Relaxed surfaces of OsPt19Co4Ni16 (I-4)

Miller indices refer to the conventional cell with roughly a = 12.1 Å, c = 7.2 Å. A slab's termination, or an adsorbate's site, needn't be the most stable one. Unless it was free, the lattice is the bulk crystal's, which may come from another functional.

A (121) slab (8 Co, 32 Ni, 2 Os and 38 Pt atoms, net moment 65.3 μB), relaxed in r2SCAN with the first 40 atoms held:
80
Lattice="9.2945 0 0 4.1232 13.0989 0 0 0 20.9067" pbc="T T F"
Pt 3.583 0.89 5.986
Ni 8.196 0.851 5.994
Pt 1.227 2.207 5.989
Ni 5.848 2.153 5.988
Ni 3.476 3.474 5.975
Pt 8.139 3.507 5.993
Pt 5.775 4.829 5.998
Ni 10.39 4.783 5.973
Pt 3.384 6.145 5.992
Ni 8.048 6.065 5.973
Co 5.624 7.403 5.999
Pt 10.309 7.448 5.98
Ni 3.244 8.724 5.988
Pt 7.919 8.719 5.978
Ni 10.122 10.022 6.035
Pt 5.526 10.079 6.004
Co 7.808 11.303 6.023
Pt 12.458 11.375 5.991
Pt 10.069 12.645 5.987
Ni 5.383 12.667 5.979
Ni 5.077 0.728 8.143
Pt 0.424 0.775 8.121
Ni 2.686 2.068 8.13
Pt 7.33 2.079 8.121
Pt 4.945 3.381 8.125
Ni 9.607 3.385 8.127
Pt 2.587 4.692 8.129
Ni 7.23 4.685 8.135
Ni 4.863 6.001 8.122
Pt 9.515 5.988 8.121
Ni 2.476 7.317 8.124
Pt 7.135 7.3 8.133
Pt 4.753 8.616 8.145
Co 9.395 8.645 8.121
Ni 7.057 9.937 8.113
Pt 11.658 9.935 8.13
Ni 4.639 11.244 8.128
Os 9.294 11.24 8.128
Pt 6.931 12.544 8.125
Co 11.541 12.541 8.133
Pt 8.535 9.85 10.245
Pt 6.154 11.156 10.248
Ni 1.923 0.662 10.297
Pt 6.577 0.687 10.261
Pt 4.187 1.973 10.254
Ni 8.815 1.989 10.309
Pt 1.815 3.284 10.26
Co 6.462 3.27 10.337
Ni 4.086 4.584 10.311
Pt 8.72 4.576 10.263
Pt 6.354 5.891 10.253
Ni 10.988 5.898 10.302
Pt 3.973 7.201 10.254
Ni 8.627 7.203 10.294
Ni 6.255 8.52 10.302
Pt 10.892 8.524 10.254
Ni 3.867 9.836 10.296
Ni 10.767 11.194 10.257
Co 8.477 12.443 10.262
Pt 13.075 12.472 10.259
Pt 3.401 0.556 12.418
Co 8.048 0.649 12.406
Pt 1.008 1.867 12.42
Ni 5.721 1.914 12.414
Ni 3.344 3.195 12.415
Os 7.927 3.186 12.351
Co 10.237 4.51 12.401
Pt 3.192 5.794 12.428
Ni 7.867 5.803 12.434
Ni 5.481 7.134 12.406
Pt 10.099 7.099 12.412
Ni 3.122 8.449 12.402
Pt 7.732 8.404 12.428
Pt 5.366 9.725 12.407
Ni 9.994 9.781 12.4
Pt 12.288 11.027 12.411
Ni 7.682 11.055 12.394
Ni 5.311 12.367 12.415
Pt 9.915 12.355 12.446
Pt 5.596 4.487 12.453

A (121) slab with N added as an adsorbate (8 Co, 1 N, 32 Ni, 2 Os and 38 Pt atoms, net moment 63.2 μB), relaxed in r2SCAN with the first 40 atoms held:
81
Lattice="9.2945 0 0 4.1232 13.0989 0 0 0 20.9067" pbc="T T F"
Pt 3.583 0.89 5.986
Ni 8.196 0.851 5.994
Pt 1.227 2.207 5.989
Ni 5.848 2.153 5.988
Ni 3.476 3.474 5.975
Pt 8.139 3.507 5.993
Pt 5.775 4.829 5.998
Ni 10.39 4.783 5.973
Pt 3.384 6.145 5.992
Ni 8.048 6.065 5.973
Co 5.624 7.403 5.999
Pt 10.309 7.448 5.98
Ni 3.244 8.724 5.988
Pt 7.919 8.719 5.978
Ni 10.122 10.022 6.035
Pt 5.526 10.079 6.004
Co 7.808 11.303 6.023
Pt 12.458 11.375 5.991
Pt 10.069 12.645 5.987
Ni 5.383 12.667 5.979
Ni 5.077 0.728 8.143
Pt 0.424 0.775 8.121
Ni 2.686 2.068 8.13
Pt 7.33 2.079 8.121
Pt 4.945 3.381 8.125
Ni 9.607 3.385 8.127
Pt 2.587 4.692 8.129
Ni 7.23 4.685 8.135
Ni 4.863 6.001 8.122
Pt 9.515 5.988 8.121
Ni 2.476 7.317 8.124
Pt 7.135 7.3 8.133
Pt 4.753 8.616 8.145
Co 9.395 8.645 8.121
Ni 7.057 9.937 8.113
Pt 11.658 9.935 8.13
Ni 4.639 11.244 8.128
Os 9.294 11.24 8.128
Pt 6.931 12.544 8.125
Co 11.541 12.541 8.133
Pt 8.72 4.56 10.237
Pt 10.894 8.526 10.241
Pt 8.536 9.846 10.24
Ni 1.934 0.654 10.28
Pt 6.599 0.717 10.292
Pt 4.193 1.971 10.259
Ni 8.843 1.984 10.301
Pt 1.805 3.285 10.274
Co 6.447 3.308 10.31
Ni 4.076 4.592 10.288
Pt 6.377 5.903 10.27
Ni 10.983 5.898 10.301
Pt 3.978 7.207 10.254
Ni 8.629 7.196 10.293
Ni 6.254 8.524 10.294
Ni 3.873 9.839 10.289
Pt 6.158 11.156 10.25
Ni 10.766 11.201 10.255
Co 8.496 12.44 10.255
Pt 13.074 12.467 10.259
Pt 3.405 0.526 12.41
Co 8.06 0.585 12.443
Pt 1.028 1.784 12.39
Ni 5.678 1.897 12.445
Os 7.897 3.093 12.361
Ni 3.3 3.178 12.418
Pt 5.516 4.454 12.413
Pt 3.19 5.789 12.417
Ni 5.481 7.127 12.409
Pt 10.123 7.142 12.4
Ni 3.116 8.429 12.406
Pt 7.723 8.393 12.419
Pt 5.367 9.707 12.404
Ni 9.995 9.771 12.4
Ni 7.686 11.041 12.393
Pt 12.289 11.002 12.407
Ni 5.309 12.319 12.426
Pt 9.912 12.336 12.443
Co 10.26 4.516 12.5
Ni 7.851 5.82 12.512
N 8.594 4.39 13.386

A (121) slab with N added as an adsorbate (8 Co, 1 N, 32 Ni, 2 Os and 38 Pt atoms, net moment 64 μB), relaxed in r2SCAN with the first 40 atoms held:
81
Lattice="9.2945 0 0 4.1232 13.0989 0 0 0 20.9067" pbc="T T F"
Pt 3.583 0.89 5.986
Ni 8.196 0.851 5.994
Pt 1.227 2.207 5.989
Ni 5.848 2.153 5.988
Ni 3.476 3.474 5.975
Pt 8.139 3.507 5.993
Pt 5.775 4.829 5.998
Ni 10.39 4.783 5.973
Pt 3.384 6.145 5.992
Ni 8.048 6.065 5.973
Co 5.624 7.403 5.999
Pt 10.309 7.448 5.98
Ni 3.244 8.724 5.988
Pt 7.919 8.719 5.978
Ni 10.122 10.022 6.035
Pt 5.526 10.079 6.004
Co 7.808 11.303 6.023
Pt 12.458 11.375 5.991
Pt 10.069 12.645 5.987
Ni 5.383 12.667 5.979
Ni 5.077 0.728 8.143
Pt 0.424 0.775 8.121
Ni 2.686 2.068 8.13
Pt 7.33 2.079 8.121
Pt 4.945 3.381 8.125
Ni 9.607 3.385 8.127
Pt 2.587 4.692 8.129
Ni 7.23 4.685 8.135
Ni 4.863 6.001 8.122
Pt 9.515 5.988 8.121
Ni 2.476 7.317 8.124
Pt 7.135 7.3 8.133
Pt 4.753 8.616 8.145
Co 9.395 8.645 8.121
Ni 7.057 9.937 8.113
Pt 11.658 9.935 8.13
Ni 4.639 11.244 8.128
Os 9.294 11.24 8.128
Pt 6.931 12.544 8.125
Co 11.541 12.541 8.133
Pt 4.188 1.967 10.237
Pt 3.976 7.2 10.245
Pt 8.539 9.853 10.24
Pt 6.153 11.154 10.241
Ni 10.773 11.197 10.249
Co 8.478 12.447 10.245
Ni 1.926 0.663 10.295
Pt 6.599 0.695 10.278
Ni 8.815 2 10.301
Pt 1.809 3.262 10.266
Co 6.463 3.259 10.33
Ni 4.086 4.588 10.301
Pt 8.738 4.56 10.27
Pt 6.364 5.89 10.253
Ni 10.997 5.901 10.297
Ni 8.629 7.203 10.291
Ni 6.261 8.518 10.297
Pt 10.896 8.53 10.251
Ni 3.873 9.837 10.289
Pt 13.083 12.49 10.271
Pt 3.407 0.552 12.409
Ni 5.655 1.918 12.401
Ni 3.37 3.199 12.398
Os 7.899 3.291 12.418
Co 10.264 4.566 12.375
Pt 3.201 5.798 12.415
Ni 7.859 5.855 12.444
Ni 5.482 7.141 12.405
Pt 10.099 7.126 12.409
Ni 3.131 8.432 12.402
Pt 7.735 8.426 12.427
Pt 5.361 9.713 12.403
Ni 9.995 9.779 12.4
Pt 12.284 11.01 12.405
Ni 7.65 11.069 12.392
Ni 5.34 12.318 12.412
Pt 9.899 12.332 12.427
Co 8.006 0.557 12.468
Pt 1.084 1.875 12.506
Pt 5.592 4.503 12.465
N 8.593 2.002 13.468

A (121) slab with N added as an adsorbate (8 Co, 1 N, 32 Ni, 2 Os and 38 Pt atoms, net moment 63.7 μB), relaxed in r2SCAN with the first 40 atoms held:
81
Lattice="9.2945 0 0 4.1232 13.0989 0 0 0 20.9067" pbc="T T F"
Pt 3.583 0.89 5.986
Ni 8.196 0.851 5.994
Pt 1.227 2.207 5.989
Ni 5.848 2.153 5.988
Ni 3.476 3.474 5.975
Pt 8.139 3.507 5.993
Pt 5.775 4.829 5.998
Ni 10.39 4.783 5.973
Pt 3.384 6.145 5.992
Ni 8.048 6.065 5.973
Co 5.624 7.403 5.999
Pt 10.309 7.448 5.98
Ni 3.244 8.724 5.988
Pt 7.919 8.719 5.978
Ni 10.122 10.022 6.035
Pt 5.526 10.079 6.004
Co 7.808 11.303 6.023
Pt 12.458 11.375 5.991
Pt 10.069 12.645 5.987
Ni 5.383 12.667 5.979
Ni 5.077 0.728 8.143
Pt 0.424 0.775 8.121
Ni 2.686 2.068 8.13
Pt 7.33 2.079 8.121
Pt 4.945 3.381 8.125
Ni 9.607 3.385 8.127
Pt 2.587 4.692 8.129
Ni 7.23 4.685 8.135
Ni 4.863 6.001 8.122
Pt 9.515 5.988 8.121
Ni 2.476 7.317 8.124
Pt 7.135 7.3 8.133
Pt 4.753 8.616 8.145
Co 9.395 8.645 8.121
Ni 7.057 9.937 8.113
Pt 11.658 9.935 8.13
Ni 4.639 11.244 8.128
Os 9.294 11.24 8.128
Pt 6.931 12.544 8.125
Co 11.541 12.541 8.133
Pt 8.714 4.587 10.246
Pt 6.357 5.899 10.249
Pt 8.53 9.842 10.242
Pt 6.146 11.149 10.249
Ni 10.77 11.185 10.247
Co 8.474 12.441 10.247
Ni 1.928 0.654 10.288
Pt 6.571 0.684 10.263
Pt 4.2 1.971 10.273
Ni 8.8 1.998 10.328
Pt 1.803 3.278 10.252
Co 6.474 3.275 10.34
Ni 4.077 4.582 10.302
Ni 10.985 5.888 10.299
Pt 3.965 7.199 10.252
Ni 8.62 7.204 10.282
Ni 6.248 8.52 10.295
Pt 10.886 8.517 10.251
Ni 3.864 9.832 10.291
Pt 13.07 12.486 10.281
Pt 3.397 0.508 12.414
Pt 1.057 1.831 12.396
Ni 3.323 3.175 12.416
Os 7.968 3.191 12.431
Pt 5.548 4.515 12.417
Co 10.19 4.472 12.411
Ni 7.879 5.743 12.422
Pt 3.162 5.77 12.423
Ni 5.45 7.12 12.409
Pt 10.078 7.077 12.402
Ni 3.093 8.411 12.409
Pt 7.708 8.367 12.417
Pt 5.349 9.692 12.405
Ni 10.005 9.721 12.405
Ni 7.635 11.02 12.402
Pt 12.282 10.99 12.408
Ni 5.296 12.33 12.428
Pt 9.877 12.251 12.413
Co 8.033 0.523 12.526
Ni 5.653 1.848 12.524
N 7.202 1.946 13.479

A (121) slab with O added as an adsorbate (8 Co, 32 Ni, 1 O, 2 Os and 38 Pt atoms, net moment 64.3 μB), relaxed in r2SCAN with the first 40 atoms held:
81
Lattice="9.2945 0 0 4.1232 13.0989 0 0 0 20.9067" pbc="T T F"
Pt 3.583 0.89 5.986
Ni 8.196 0.851 5.994
Pt 1.227 2.207 5.989
Ni 5.848 2.153 5.988
Ni 3.476 3.474 5.975
Pt 8.139 3.507 5.993
Pt 5.775 4.829 5.998
Ni 10.39 4.783 5.973
Pt 3.384 6.145 5.992
Ni 8.048 6.065 5.973
Co 5.624 7.403 5.999
Pt 10.309 7.448 5.98
Ni 3.244 8.724 5.988
Pt 7.919 8.719 5.978
Ni 10.122 10.022 6.035
Pt 5.526 10.079 6.004
Co 7.808 11.303 6.023
Pt 12.458 11.375 5.991
Pt 10.069 12.645 5.987
Ni 5.383 12.667 5.979
Ni 5.077 0.728 8.143
Pt 0.424 0.775 8.121
Ni 2.686 2.068 8.13
Pt 7.33 2.079 8.121
Pt 4.945 3.381 8.125
Ni 9.607 3.385 8.127
Pt 2.587 4.692 8.129
Ni 7.23 4.685 8.135
Ni 4.863 6.001 8.122
Pt 9.515 5.988 8.121
Ni 2.476 7.317 8.124
Pt 7.135 7.3 8.133
Pt 4.753 8.616 8.145
Co 9.395 8.645 8.121
Ni 7.057 9.937 8.113
Pt 11.658 9.935 8.13
Ni 4.639 11.244 8.128
Os 9.294 11.24 8.128
Pt 6.931 12.544 8.125
Co 11.541 12.541 8.133
Pt 10.895 8.528 10.241
Pt 8.536 9.846 10.24
Pt 6.158 11.156 10.249
Ni 1.935 0.654 10.277
Pt 6.583 0.694 10.265
Pt 4.191 1.973 10.256
Ni 8.821 1.987 10.311
Pt 1.806 3.286 10.27
Co 6.462 3.284 10.333
Ni 4.077 4.592 10.284
Pt 8.716 4.57 10.264
Pt 6.371 5.898 10.264
Ni 10.983 5.9 10.304
Pt 3.978 7.209 10.252
Ni 8.631 7.201 10.291
Ni 6.254 8.523 10.295
Ni 3.871 9.841 10.292
Ni 10.768 11.194 10.255
Co 8.486 12.438 10.256
Pt 13.076 12.469 10.258
Pt 3.413 0.539 12.413
Co 8.047 0.617 12.418
Pt 1.031 1.792 12.385
Ni 5.711 1.901 12.418
Os 7.897 3.09 12.377
Ni 3.303 3.183 12.417
Pt 5.525 4.455 12.411
Pt 3.204 5.801 12.421
Ni 5.478 7.136 12.403
Pt 10.127 7.144 12.399
Ni 3.124 8.439 12.406
Pt 7.725 8.402 12.42
Pt 5.369 9.715 12.406
Ni 9.999 9.777 12.402
Ni 7.683 11.05 12.393
Pt 12.292 11.016 12.409
Ni 5.315 12.327 12.423
Pt 9.911 12.338 12.439
Co 10.3 4.501 12.5
Ni 7.854 5.832 12.497
O 8.641 4.401 13.499

A (121) slab with O added as an adsorbate (8 Co, 32 Ni, 1 O, 2 Os and 38 Pt atoms, net moment 64.6 μB), relaxed in r2SCAN with the first 40 atoms held:
81
Lattice="9.2945 0 0 4.1232 13.0989 0 0 0 20.9067" pbc="T T F"
Pt 3.583 0.89 5.986
Ni 8.196 0.851 5.994
Pt 1.227 2.207 5.989
Ni 5.848 2.153 5.988
Ni 3.476 3.474 5.975
Pt 8.139 3.507 5.993
Pt 5.775 4.829 5.998
Ni 10.39 4.783 5.973
Pt 3.384 6.145 5.992
Ni 8.048 6.065 5.973
Co 5.624 7.403 5.999
Pt 10.309 7.448 5.98
Ni 3.244 8.724 5.988
Pt 7.919 8.719 5.978
Ni 10.122 10.022 6.035
Pt 5.526 10.079 6.004
Co 7.808 11.303 6.023
Pt 12.458 11.375 5.991
Pt 10.069 12.645 5.987
Ni 5.383 12.667 5.979
Ni 5.077 0.728 8.143
Pt 0.424 0.775 8.121
Ni 2.686 2.068 8.13
Pt 7.33 2.079 8.121
Pt 4.945 3.381 8.125
Ni 9.607 3.385 8.127
Pt 2.587 4.692 8.129
Ni 7.23 4.685 8.135
Ni 4.863 6.001 8.122
Pt 9.515 5.988 8.121
Ni 2.476 7.317 8.124
Pt 7.135 7.3 8.133
Pt 4.753 8.616 8.145
Co 9.395 8.645 8.121
Ni 7.057 9.937 8.113
Pt 11.658 9.935 8.13
Ni 4.639 11.244 8.128
Os 9.294 11.24 8.128
Pt 6.931 12.544 8.125
Co 11.541 12.541 8.133
Pt 8.713 4.58 10.242
Pt 6.356 5.895 10.245
Pt 8.529 9.84 10.244
Pt 6.147 11.15 10.247
Ni 10.77 11.186 10.245
Co 8.476 12.44 10.249
Ni 1.927 0.654 10.289
Pt 6.575 0.686 10.274
Pt 4.202 1.972 10.273
Ni 8.793 2.001 10.345
Pt 1.804 3.275 10.253
Ni 4.078 4.58 10.304
Ni 10.982 5.888 10.297
Pt 3.965 7.196 10.251
Ni 8.623 7.201 10.281
Ni 6.249 8.517 10.297
Pt 10.889 8.519 10.252
Ni 3.868 9.83 10.287
Pt 13.071 12.485 10.28
Co 6.48 3.262 10.371
Pt 3.396 0.512 12.414
Pt 1.058 1.842 12.4
Ni 3.334 3.183 12.416
Os 7.973 3.253 12.423
Pt 5.552 4.531 12.426
Co 10.175 4.468 12.415
Ni 7.885 5.748 12.416
Pt 3.161 5.767 12.424
Ni 5.444 7.132 12.408
Pt 10.083 7.081 12.404
Ni 3.096 8.405 12.41
Pt 7.709 8.364 12.416
Pt 5.354 9.698 12.403
Ni 10.006 9.721 12.407
Ni 7.638 11.025 12.403
Pt 12.282 10.978 12.404
Ni 5.298 12.337 12.425
Pt 9.881 12.255 12.409
Co 8.085 0.497 12.51
Ni 5.655 1.887 12.488
O 7.247 1.906 13.531
